Relaxed structures from a DFT study of SF6 adsorbed on β-Si3N4(0001) with 6.0 NH2 and 6.0 NH per nm²

They can include metastable forms and reference structures, such as a clean host or a free molecule. Learned potentials proposed many of the starting structures, and made any amorphous part.

A slab (F6H45N69SSi45), relaxed in r2SCAN+rVV10 with the first 60 atoms held:
166
Lattice="13.1581 0 0 -6.5791 11.3953 0 0 0 30" pbc="T T F"
H 10.907 0.976 5
H 6.859 1.361 5
H 1.971 1.461 5
H 4.328 4.775 5
H 0.28 5.159 5
H 8.55 5.26 5
H -2.251 8.573 5
H 6.859 8.957 5
H 1.971 9.058 5
H 4.546 1.866 5.36
H -0.657 2.727 5.36
H 9.268 3.005 5.359
H -2.033 5.664 5.36
H 5.922 6.525 5.36
H 2.689 6.803 5.359
H 4.546 9.463 5.36
H -0.657 10.323 5.36
H -3.89 10.602 5.359
N 8.772 0 6.197
Si 10.487 0.212 6.197
Si 7.731 1.379 6.197
Si 1.52 2.207 6.197
N -0.203 2.392 6.197
N 4.609 2.426 6.197
N 8.752 2.779 6.197
N 2.193 3.798 6.197
Si 3.908 4.011 6.197
Si 1.152 5.177 6.197
Si 8.099 6.006 6.197
N -1.97 6.225 6.197
N 6.376 6.191 6.197
N 2.173 6.577 6.197
N -4.386 7.597 6.197
Si -2.672 7.809 6.197
Si 7.731 8.975 6.197
Si 1.52 9.804 6.197
N -0.203 9.989 6.197
N 4.609 10.023 6.197
N -4.406 10.375 6.197
N 4.386 0 7.649
N 10.985 1.02 7.649
N 1.97 1.372 7.649
N 6.782 1.406 7.649
Si 5.059 1.591 7.649
Si -1.152 2.42 7.649
Si 9.251 3.586 7.649
N -2.193 3.799 7.649
N 4.406 4.818 7.649
N 0.203 5.205 7.649
N 8.549 5.171 7.649
Si -1.52 5.389 7.649
Si 5.427 6.218 7.649
Si 2.672 7.384 7.649
N 4.386 7.597 7.649
N -2.173 8.617 7.649
N 1.97 8.969 7.649
N 6.782 9.003 7.649
Si 5.059 9.188 7.649
Si -1.152 10.017 7.649
Si -3.908 11.183 7.649
N 8.772 0 9.131
Si 10.493 0.2 9.102
Si 7.738 1.39 9.101
Si 1.506 2.208 9.102
N -0.219 2.391 9.095
N 4.617 2.413 9.095
N 8.76 2.792 9.094
N 2.193 3.798 9.131
Si 3.914 3.999 9.102
Si 1.159 5.189 9.102
Si 8.085 6.007 9.102
N -1.962 6.212 9.094
N 6.36 6.19 9.095
N 2.181 6.591 9.095
N -4.386 7.597 9.131
Si -2.665 7.797 9.101
Si 7.738 8.987 9.102
Si 1.506 9.805 9.102
N -0.219 9.989 9.096
N 4.617 10.01 9.095
N -4.399 10.389 9.095
N 10.99 1.002 10.556
N 1.951 1.376 10.557
N 6.795 1.42 10.556
Si 5.075 1.587 10.557
Si -1.164 2.408 10.556
Si 9.247 3.602 10.555
N -2.193 3.798 10.646
N 4.41 4.801 10.557
N 0.216 5.218 10.556
N 8.53 5.175 10.556
Si -1.504 5.385 10.555
Si 5.415 6.206 10.557
Si 2.667 7.401 10.557
N 4.386 7.597 10.649
N -2.168 8.599 10.556
N 1.951 8.974 10.558
N 6.795 9.017 10.557
Si 5.075 9.184 10.557
Si -1.163 10.005 10.557
Si -3.912 11.199 10.557
N 4.386 0 10.65
N -0.159 2.421 11.937
N 4.562 2.452 11.939
N 8.757 2.725 11.936
N -2.019 6.248 11.936
N 6.421 6.217 11.939
N 2.174 6.524 11.939
N -0.159 10.018 11.941
N 4.562 10.049 11.939
N -4.404 10.321 11.94
Si 10.477 0.227 12.02
Si 7.726 1.365 12.017
Si 1.535 2.21 12.018
Si 3.897 4.025 12.02
Si 1.144 5.162 12.02
Si 8.115 6.006 12.019
Si -2.683 7.82 12.016
Si 7.724 8.959 12.02
Si 1.536 9.807 12.021
N 8.772 0.001 12.183
N 2.192 3.799 12.184
N 8.771 7.596 12.182
H 4.148 1.819 12.623
H 9.513 2.68 12.618
H -0.499 3.099 12.62
H -2.436 5.615 12.618
H 2.929 6.481 12.622
H 6.081 6.894 12.621
H 4.146 9.416 12.622
H -3.647 10.275 12.621
H -0.499 10.693 12.625
N 10.916 1.129 13.427
N 6.729 1.302 13.428
N 2.092 1.377 13.426
N 4.337 4.926 13.429
N 0.142 5.092 13.427
N 8.677 5.174 13.427
N -2.238 8.717 13.425
N 6.724 8.89 13.429
N 2.095 8.976 13.431
H 1.781 0.426 13.559
H 11.896 1.334 13.561
H 6.069 2.056 13.561
H 8.366 4.223 13.56
H 5.317 5.131 13.563
H -0.526 5.837 13.56
H 1.782 8.025 13.566
H -1.255 8.912 13.553
H 6.056 9.635 13.563
H 10.486 0.805 14.282
H 7.24 1.107 14.277
H 2.03 1.911 14.282
H 3.904 4.605 14.283
H 0.637 4.881 14.282
H 8.612 5.709 14.282
H -2.659 8.377 14.279
H 7.219 8.677 14.283
H 2.03 9.513 14.284
F 4.242 0.108 15.163
F -0.5 10.319 15.603
F 5.835 0.97 16.458
F -2.457 9.716 16.488
S -1.603 11.042 16.463
F 3.881 0.366 17.341
F -0.866 10.58 17.779

A slab (F6H45N69SSi45), relaxed in r2SCAN+rVV10 with the first 60 atoms held:
166
Lattice="13.1581 0 0 -6.5791 11.3953 0 0 0 30" pbc="T T F"
H 10.907 0.976 5
H 6.859 1.361 5
H 1.971 1.461 5
H 4.328 4.775 5
H 0.28 5.159 5
H 8.55 5.26 5
H -2.251 8.573 5
H 6.859 8.957 5
H 1.971 9.058 5
H 4.546 1.866 5.36
H -0.657 2.727 5.36
H 9.268 3.005 5.359
H -2.033 5.664 5.36
H 5.922 6.525 5.36
H 2.689 6.803 5.359
H 4.546 9.463 5.36
H -0.657 10.323 5.36
H -3.89 10.602 5.359
N 8.772 0 6.197
Si 10.487 0.212 6.197
Si 7.731 1.379 6.197
Si 1.52 2.207 6.197
N -0.203 2.392 6.197
N 4.609 2.426 6.197
N 8.752 2.779 6.197
N 2.193 3.798 6.197
Si 3.908 4.011 6.197
Si 1.152 5.177 6.197
Si 8.099 6.006 6.197
N -1.97 6.225 6.197
N 6.376 6.191 6.197
N 2.173 6.577 6.197
N -4.386 7.597 6.197
Si -2.672 7.809 6.197
Si 7.731 8.975 6.197
Si 1.52 9.804 6.197
N -0.203 9.989 6.197
N 4.609 10.023 6.197
N -4.406 10.375 6.197
N 4.386 0 7.649
N 10.985 1.02 7.649
N 1.97 1.372 7.649
N 6.782 1.406 7.649
Si 5.059 1.591 7.649
Si -1.152 2.42 7.649
Si 9.251 3.586 7.649
N -2.193 3.799 7.649
N 4.406 4.818 7.649
N 0.203 5.205 7.649
N 8.549 5.171 7.649
Si -1.52 5.389 7.649
Si 5.427 6.218 7.649
Si 2.672 7.384 7.649
N 4.386 7.597 7.649
N -2.173 8.617 7.649
N 1.97 8.969 7.649
N 6.782 9.003 7.649
Si 5.059 9.188 7.649
Si -1.152 10.017 7.649
Si -3.908 11.183 7.649
N 8.772 0 9.131
Si 10.493 0.2 9.102
Si 7.738 1.39 9.102
Si 1.505 2.208 9.102
N -0.22 2.392 9.095
N 4.617 2.413 9.094
N 8.76 2.792 9.095
N 2.193 3.799 9.131
Si 3.914 3.999 9.102
Si 1.159 5.189 9.102
Si 8.085 6.006 9.103
N -1.962 6.211 9.095
N 6.36 6.19 9.096
N 2.181 6.591 9.095
N -4.386 7.597 9.131
Si -2.665 7.797 9.102
Si 7.738 8.987 9.101
Si 1.506 9.805 9.102
N -0.219 9.988 9.095
N 4.617 10.01 9.095
N -4.399 10.389 9.094
N 4.386 -0.001 10.646
N 10.99 1.002 10.557
N 1.952 1.376 10.556
N 6.795 1.42 10.556
Si 5.075 1.586 10.555
Si -1.164 2.408 10.557
Si 9.245 3.602 10.557
N -2.193 3.799 10.649
N 4.411 4.801 10.556
N 0.216 5.218 10.557
N 8.53 5.175 10.558
Si -1.504 5.385 10.557
Si 5.415 6.207 10.557
Si 2.667 7.4 10.557
N -2.168 8.598 10.556
N 1.952 8.973 10.557
N 6.795 9.017 10.556
Si 5.075 9.184 10.557
Si -1.164 10.005 10.556
Si -3.911 11.199 10.555
N 4.386 7.597 10.65
N -0.158 2.419 11.939
N 4.56 2.449 11.936
N 8.753 2.725 11.939
N 6.42 6.219 11.94
N -2.017 6.25 11.939
N 2.176 6.522 11.94
N -0.159 10.018 11.938
N 4.562 10.049 11.939
N -4.402 10.322 11.936
Si 10.476 0.227 12.02
Si 7.723 1.363 12.02
Si 1.536 2.208 12.019
Si 3.896 4.022 12.016
Si 1.144 5.16 12.02
Si 8.115 6.008 12.021
Si -2.682 7.823 12.02
Si 7.725 8.961 12.017
Si 1.535 9.807 12.018
N 8.772 0 12.184
N 2.192 3.797 12.182
N -4.386 7.597 12.183
H 4.143 1.816 12.618
H 9.508 2.682 12.622
H -0.498 3.096 12.621
H -2.433 5.618 12.622
H 2.933 6.476 12.621
H 6.08 6.894 12.625
H 4.148 9.416 12.623
H -3.645 10.277 12.618
H -0.498 10.695 12.62
N 10.916 1.127 13.429
N 6.721 1.293 13.427
N 2.098 1.376 13.427
N 4.341 4.918 13.425
N 0.145 5.091 13.429
N 8.675 5.177 13.431
N -2.242 8.726 13.427
N 6.729 8.899 13.428
N 2.093 8.974 13.427
H 1.787 0.424 13.56
H 11.896 1.333 13.563
H 6.053 2.038 13.56
H 8.361 4.227 13.566
H 5.324 5.112 13.553
H -0.523 5.837 13.563
H 1.782 8.022 13.559
H -1.262 8.931 13.561
H 6.069 9.652 13.561
H 10.483 0.807 14.283
H 7.216 1.082 14.282
H 2.034 1.911 14.282
H 3.919 4.579 14.279
H 0.641 4.879 14.283
H 8.61 5.714 14.284
H -2.673 8.402 14.282
H 7.24 8.704 14.278
H 2.03 9.508 14.282
F 4.243 7.687 15.179
F 6.088 6.506 15.593
F 4.141 5.89 16.492
S 4.99 7.219 16.47
F 5.845 8.544 16.466
F 3.9 7.927 17.363
F 5.741 6.749 17.775

A slab (F6H45N69SSi45), relaxed in r2SCAN+rVV10 with the first 60 atoms held:
166
Lattice="13.1581 0 0 -6.5791 11.3953 0 0 0 30" pbc="T T F"
H 10.907 0.976 5
H 6.859 1.361 5
H 1.971 1.461 5
H 4.328 4.775 5
H 0.28 5.159 5
H 8.55 5.26 5
H -2.251 8.573 5
H 6.859 8.957 5
H 1.971 9.058 5
H 4.546 1.866 5.36
H -0.657 2.727 5.36
H 9.268 3.005 5.359
H -2.033 5.664 5.36
H 5.922 6.525 5.36
H 2.689 6.803 5.359
H 4.546 9.463 5.36
H -0.657 10.323 5.36
H -3.89 10.602 5.359
N 8.772 0 6.197
Si 10.487 0.212 6.197
Si 7.731 1.379 6.197
Si 1.52 2.207 6.197
N -0.203 2.392 6.197
N 4.609 2.426 6.197
N 8.752 2.779 6.197
N 2.193 3.798 6.197
Si 3.908 4.011 6.197
Si 1.152 5.177 6.197
Si 8.099 6.006 6.197
N -1.97 6.225 6.197
N 6.376 6.191 6.197
N 2.173 6.577 6.197
N -4.386 7.597 6.197
Si -2.672 7.809 6.197
Si 7.731 8.975 6.197
Si 1.52 9.804 6.197
N -0.203 9.989 6.197
N 4.609 10.023 6.197
N -4.406 10.375 6.197
N 4.386 0 7.649
N 10.985 1.02 7.649
N 1.97 1.372 7.649
N 6.782 1.406 7.649
Si 5.059 1.591 7.649
Si -1.152 2.42 7.649
Si 9.251 3.586 7.649
N -2.193 3.799 7.649
N 4.406 4.818 7.649
N 0.203 5.205 7.649
N 8.549 5.171 7.649
Si -1.52 5.389 7.649
Si 5.427 6.218 7.649
Si 2.672 7.384 7.649
N 4.386 7.597 7.649
N -2.173 8.617 7.649
N 1.97 8.969 7.649
N 6.782 9.003 7.649
Si 5.059 9.188 7.649
Si -1.152 10.017 7.649
Si -3.908 11.183 7.649
N 8.772 0 9.131
Si 10.493 0.2 9.102
Si 7.738 1.39 9.101
Si 1.506 2.208 9.101
N -0.219 2.392 9.094
N 4.617 2.413 9.096
N 8.759 2.792 9.094
N 2.193 3.799 9.131
Si 3.914 3.999 9.103
Si 1.159 5.189 9.102
Si 8.085 6.007 9.102
N -1.962 6.212 9.095
N 6.36 6.19 9.095
N 2.181 6.591 9.095
N -4.386 7.597 9.131
Si -2.665 7.798 9.102
Si 7.738 8.987 9.102
Si 1.506 9.805 9.102
N -0.219 9.989 9.095
N 4.617 10.01 9.095
N -4.399 10.389 9.095
N 10.991 1.002 10.556
N 1.952 1.377 10.556
N 6.795 1.42 10.556
Si 5.075 1.587 10.557
Si -1.164 2.409 10.555
Si 9.247 3.603 10.555
N -2.193 3.8 10.646
N 4.411 4.8 10.558
N 0.216 5.219 10.556
N 8.531 5.175 10.556
Si -1.504 5.386 10.556
Si 5.416 6.206 10.557
Si 2.667 7.4 10.557
N 4.386 7.597 10.649
N -2.168 8.599 10.557
N 1.952 8.973 10.557
N 6.795 9.016 10.557
Si 5.075 9.184 10.557
Si -1.163 10.005 10.557
Si -3.912 11.199 10.557
N 4.386 0 10.65
N -0.16 2.423 11.936
N 4.562 2.451 11.941
N 8.757 2.725 11.936
N -2.017 6.25 11.938
N 6.421 6.218 11.939
N 2.175 6.524 11.939
N -0.157 10.019 11.94
N 4.563 10.049 11.939
N -4.405 10.323 11.939
Si 10.478 0.227 12.019
Si 7.727 1.364 12.016
Si 1.534 2.21 12.016
Si 3.897 4.024 12.021
Si 1.144 5.162 12.02
Si 8.116 6.007 12.02
Si -2.682 7.823 12.019
Si 7.723 8.96 12.02
Si 1.538 9.806 12.02
N 8.774 0 12.182
N 2.192 3.798 12.183
N -4.386 7.597 12.184
H 4.147 1.819 12.625
H 9.513 2.68 12.618
H -0.498 3.101 12.618
H -2.434 5.617 12.62
H 2.931 6.479 12.621
H 6.081 6.894 12.622
H 4.146 9.417 12.621
H -3.65 10.28 12.623
H -0.496 10.697 12.621
N 10.917 1.129 13.427
N 6.728 1.301 13.425
N 2.086 1.378 13.428
N 4.337 4.925 13.43
N 0.143 5.091 13.427
N 8.677 5.175 13.427
N -2.24 8.723 13.427
N 6.723 8.89 13.429
N 2.098 8.975 13.428
H 1.764 0.43 13.56
H 11.897 1.336 13.56
H 6.068 2.055 13.552
H 8.366 4.223 13.559
H 5.317 5.128 13.566
H -0.525 5.837 13.561
H 1.786 8.024 13.563
H -1.26 8.929 13.559
H 6.056 9.636 13.563
H 10.487 0.806 14.282
H 7.233 1.105 14.278
H 1.998 1.919 14.277
H 3.904 4.601 14.284
H 0.639 4.88 14.282
H 8.612 5.708 14.282
H -2.67 8.401 14.283
H 7.218 8.676 14.283
H 2.034 9.511 14.283
F -2.205 11.267 15.206
F 4.469 2.068 15.576
F 5.981 0.712 16.5
S 4.405 0.778 16.479
F 2.829 0.852 16.476
F -2.238 10.893 17.397
F 4.436 1.689 17.767

A slab (F6H45N69SSi45), relaxed in r2SCAN+rVV10 with the first 60 atoms held:
166
Lattice="13.1581 0 0 -6.5791 11.3953 0 0 0 30" pbc="T T F"
H 10.907 0.976 5
H 6.859 1.361 5
H 1.971 1.461 5
H 4.328 4.775 5
H 0.28 5.159 5
H 8.55 5.26 5
H -2.251 8.573 5
H 6.859 8.957 5
H 1.971 9.058 5
H 4.546 1.866 5.36
H -0.657 2.727 5.36
H 9.268 3.005 5.359
H -2.033 5.664 5.36
H 5.922 6.525 5.36
H 2.689 6.803 5.359
H 4.546 9.463 5.36
H -0.657 10.323 5.36
H -3.89 10.602 5.359
N 8.772 0 6.197
Si 10.487 0.212 6.197
Si 7.731 1.379 6.197
Si 1.52 2.207 6.197
N -0.203 2.392 6.197
N 4.609 2.426 6.197
N 8.752 2.779 6.197
N 2.193 3.798 6.197
Si 3.908 4.011 6.197
Si 1.152 5.177 6.197
Si 8.099 6.006 6.197
N -1.97 6.225 6.197
N 6.376 6.191 6.197
N 2.173 6.577 6.197
N -4.386 7.597 6.197
Si -2.672 7.809 6.197
Si 7.731 8.975 6.197
Si 1.52 9.804 6.197
N -0.203 9.989 6.197
N 4.609 10.023 6.197
N -4.406 10.375 6.197
N 4.386 0 7.649
N 10.985 1.02 7.649
N 1.97 1.372 7.649
N 6.782 1.406 7.649
Si 5.059 1.591 7.649
Si -1.152 2.42 7.649
Si 9.251 3.586 7.649
N -2.193 3.799 7.649
N 4.406 4.818 7.649
N 0.203 5.205 7.649
N 8.549 5.171 7.649
Si -1.52 5.389 7.649
Si 5.427 6.218 7.649
Si 2.672 7.384 7.649
N 4.386 7.597 7.649
N -2.173 8.617 7.649
N 1.97 8.969 7.649
N 6.782 9.003 7.649
Si 5.059 9.188 7.649
Si -1.152 10.017 7.649
Si -3.908 11.183 7.649
N 8.772 0 9.131
Si 10.493 0.2 9.102
Si 7.738 1.39 9.102
Si 1.506 2.208 9.101
N -0.219 2.392 9.094
N 4.617 2.413 9.096
N 8.759 2.792 9.094
N 2.193 3.799 9.131
Si 3.914 3.999 9.102
Si 1.159 5.189 9.102
Si 8.085 6.007 9.102
N -1.962 6.212 9.094
N 6.36 6.19 9.095
N 2.181 6.591 9.095
N -4.386 7.597 9.131
Si -2.665 7.797 9.101
Si 7.738 8.987 9.102
Si 1.506 9.805 9.102
N -0.219 9.989 9.095
N 4.618 10.01 9.095
N -4.398 10.389 9.096
N 10.99 1.002 10.556
N 1.952 1.377 10.556
N 6.795 1.421 10.557
Si 5.075 1.587 10.557
Si -1.164 2.408 10.555
Si 9.246 3.603 10.555
N -2.193 3.798 10.645
N 4.411 4.801 10.557
N 0.216 5.219 10.556
N 8.53 5.175 10.556
Si -1.504 5.385 10.555
Si 5.416 6.207 10.557
Si 2.667 7.401 10.557
N 4.386 7.597 10.649
N -2.168 8.599 10.556
N 1.952 8.974 10.557
N 6.796 9.017 10.558
Si 5.076 9.184 10.557
Si -1.163 10.005 10.557
Si -3.912 11.199 10.557
N 4.386 0 10.65
N -0.159 2.423 11.936
N 4.561 2.451 11.94
N 8.756 2.725 11.937
N -2.018 6.247 11.936
N 6.421 6.218 11.939
N 2.174 6.524 11.939
N -0.158 10.017 11.94
N 4.563 10.049 11.939
N -4.403 10.322 11.94
Si 10.477 0.227 12.02
Si 7.726 1.364 12.018
Si 1.534 2.212 12.016
Si 3.897 4.025 12.02
Si 1.144 5.162 12.019
Si 8.116 6.007 12.019
Si -2.681 7.821 12.017
Si 7.725 8.96 12.021
Si 1.537 9.806 12.02
N 8.773 0 12.184
N 2.192 3.8 12.182
N -4.386 7.596 12.183
H 4.142 1.819 12.621
H 9.513 2.681 12.619
H -0.499 3.1 12.618
H -2.436 5.615 12.618
H 2.93 6.48 12.621
H 6.082 6.895 12.622
H 4.147 9.416 12.622
H -3.648 10.279 12.625
H -0.498 10.692 12.623
N 10.918 1.129 13.427
N 6.727 1.299 13.426
N 2.088 1.378 13.426
N 4.337 4.926 13.429
N 0.143 5.092 13.427
N 8.677 5.175 13.427
N -2.237 8.714 13.428
N 6.726 8.891 13.431
N 2.097 8.975 13.429
H 1.766 0.429 13.553
H 11.897 1.336 13.56
H 6.058 2.044 13.558
H 8.366 4.224 13.561
H 5.316 5.131 13.563
H -0.526 5.837 13.56
H 1.785 8.024 13.563
H -1.255 8.91 13.561
H 6.059 9.638 13.566
H 10.487 0.806 14.282
H 7.219 1.085 14.282
H 2.006 1.913 14.279
H 3.905 4.603 14.283
H 0.638 4.881 14.282
H 8.612 5.71 14.282
H -2.662 8.37 14.278
H 7.224 8.68 14.285
H 2.036 9.51 14.283
F 4.567 0.08 15.125
F -3.947 10.483 15.616
F -2.037 9.677 16.439
S -2.75 11.083 16.446
F 3.11 1.092 16.472
F 5.019 0.284 17.292
F -3.491 10.69 17.782
